Relaxed structures: GaAs/AlP on Al0.5Ga0.5As(001)

Each layer is strained to the substrate's lattice, and an alloy is one quasirandom cell.

A superlattice of the two layers (Al6As6Ga6P6), relaxed in r2SCAN:
24
Lattice="4.0008 0 0 0 4.0008 0 0 0 32.7058" pbc="T T T"
Ga 0 0 0.706
As 2 0 2.118
Ga 2 2 3.527
As 0 2 4.938
Ga 0 0 6.35
As 2 0 7.761
Ga 2 2 9.173
As 0 2 10.585
Ga 0 0 11.997
As 2 0 13.408
Ga 2 2 14.821
As 0 2 16.235
Al 0 0 17.644
P 2 0 18.96
Al 2 2 20.276
P 0 2 21.589
Al 0 0 22.903
P 2 0 24.217
Al 2 2 25.531
P 0 2 26.845
Al 0 0 28.159
P 2 0 29.473
Al 2 2 30.784
P 0 2 32.092
